Relaxed structures: InAs0.625P0.375/InAs0.9375P0.0625 on InAs0.9375P0.0625(110)

Each layer is strained to the substrate's lattice, and an alloy is one quasirandom cell.

Bulk InAs0.625P0.375, strained in its (110) plane (InAs0.625P0.375), relaxed in r2SCAN+rVV10:
{"group": "Pm", "cell": {"a": 8.59, "b": 8.436, "c": 12.148, "beta": 90.0}, "sites": [["As", "1a", 0.2521, 0, 0.378], ["As", "1b", 0.2514, 0.5, 0.8736], ["As", "1b", 0.2523, 0.5, 0.3778], ["As", "1b", 0.7479, 0.5, 0.3776], ["As", "2c", 0.5018, 0.2481, 0.1237], ["As", "2c", 0.998, 0.2481, 0.1235], ["As", "2c", 0.9984, 0.2481, 0.6281], ["In", "1a", 0.5002, 0, 0.993], ["In", "1a", 0.5056, 0, 0.5038], ["In", "1a", 0.9944, 0, 0.4974], ["In", "1a", 0.9997, 0, 0.9914], ["In", "1b", 0.5004, 0.5, 0.5076], ["In", "1b", 0.5056, 0.5, 0.9969], ["In", "1b", 0.9941, 0.5, 0.9953], ["In", "1b", 0.9999, 0.5, 0.5013], ["In", "2c", 0.2506, 0.2498, 0.2483], ["In", "2c", 0.2553, 0.2444, 0.7484], ["In", "2c", 0.7449, 0.2497, 0.7522], ["In", "2c", 0.7493, 0.2442, 0.2523], ["P", "1a", 0.2516, 0, 0.8736], ["P", "1a", 0.7479, 0, 0.3778], ["P", "1a", 0.7484, 0, 0.8735], ["P", "1b", 0.7483, 0.5, 0.8732], ["P", "2c", 0.5019, 0.2482, 0.6276]]}

A superlattice of the two layers (50 As, 64 In and 14 P atoms), relaxed in r2SCAN:
128
Lattice="8.5899 0 0 0 12.148 0 0 0 34.049" pbc="T T T"
As 2.159 4.573 1.042
In 8.586 6.084 1.041
P 6.435 10.615 1.045
In 4.345 12.107 1.036
As 6.431 4.572 1.075
In 4.3 6.13 1.106
As 2.153 10.627 1.076
In 8.538 12.096 1.058
As 4.31 1.496 3.17
As 8.573 1.497 3.187
In 2.15 3.007 3.161
In 6.438 3.054 3.228
P 4.311 7.62 3.2
As 8.576 7.624 3.169
In 2.193 9.085 3.217
In 6.4 9.133 3.155
As 2.165 4.587 5.268
P 6.423 4.586 5.282
In 8.54 6.038 5.268
In 4.343 6.114 5.287
P 2.161 10.607 5.278
P 6.429 10.605 5.266
In 8.588 12.035 5.275
In 4.297 12.056 5.267
In 6.437 3.058 7.339
In 2.193 9.086 7.34
As 4.31 1.497 7.363
As 8.574 1.495 7.367
In 2.152 3.011 7.377
P 4.311 7.62 7.375
As 8.577 7.624 7.364
In 6.399 9.131 7.375
As 2.166 4.582 9.492
As 6.425 4.581 9.495
In 0 6.085 9.493
In 4.298 6.157 9.492
As 2.158 10.612 9.494
P 6.428 10.605 9.485
In 4.344 12.105 9.492
In 8.538 12.086 9.492
As 4.311 1.494 11.623
As 8.573 1.492 11.62
In 2.152 3.007 11.604
In 6.436 3.056 11.65
P 4.311 7.622 11.608
As 8.575 7.627 11.62
In 2.193 9.087 11.648
In 6.398 9.134 11.596
As 2.165 4.59 13.705
P 6.423 4.586 13.705
In 8.543 6.035 13.713
In 4.341 6.113 13.695
P 2.162 10.606 13.713
P 6.429 10.604 13.705
In -0.001 12.033 13.715
In 4.296 12.057 13.723
As 4.304 1.51 15.814
As 8.581 1.511 15.794
In 2.151 3.027 15.818
In 6.438 3.06 15.764
P 4.304 7.602 15.789
As 8.585 7.612 15.816
In 2.196 9.082 15.773
In 6.397 9.099 15.79
As 6.436 4.571 17.923
In 4.3 6.121 17.895
As 2.154 10.618 17.922
In 8.588 12.142 17.941
In 4.297 0.001 17.963
As 2.155 4.572 17.957
In 8.586 6.092 17.958
As 6.437 10.619 17.954
As 4.302 1.513 20.111
As 8.584 1.511 20.093
In 2.15 3.034 20.103
In 6.44 3.045 20.075
As 4.304 7.61 20.077
As 8.58 7.612 20.108
In 2.148 9.118 20.087
In 6.442 9.153 20.146
As 2.147 4.561 22.244
As 6.443 4.56 22.229
In 0 6.081 22.243
In 4.295 6.081 22.224
As 2.147 10.64 22.233
P 6.443 10.637 22.246
In 4.339 12.116 22.244
In 8.546 12.119 22.236
In 6.442 9.154 24.347
As 4.302 1.512 24.378
As 8.583 1.512 24.375
In 2.148 3.03 24.383
In 6.442 3.041 24.381
As 4.305 7.609 24.371
As 8.58 7.612 24.38
In 2.148 9.116 24.378
In 4.298 0.004 26.531
In 8.587 0.004 26.531
As 2.148 4.564 26.532
As 6.442 4.562 26.529
In 4.301 6.094 26.531
In 8.583 6.091 26.53
As 2.148 10.634 26.53
As 6.442 10.628 26.539
As 4.301 1.515 28.682
As 8.584 1.515 28.684
In 2.148 3.036 28.684
In 6.442 3.043 28.678
As 4.304 7.607 28.693
As 8.581 7.61 28.683
In 2.147 9.115 28.681
In 6.443 9.151 28.731
As 2.146 4.558 30.832
As 6.444 4.558 30.83
In 4.297 6.08 30.841
In 8.587 6.085 30.824
As 2.146 10.642 30.822
P 6.444 10.637 30.833
In 4.34 12.115 30.813
In 8.545 12.12 30.821
As 4.308 1.496 32.952
As 8.576 1.495 32.973
In 2.15 3.014 32.966
In 6.44 3.038 32.979
As 4.312 7.626 32.98
As 8.572 7.625 32.955
In 2.146 9.119 32.969
In 6.443 9.184 32.958
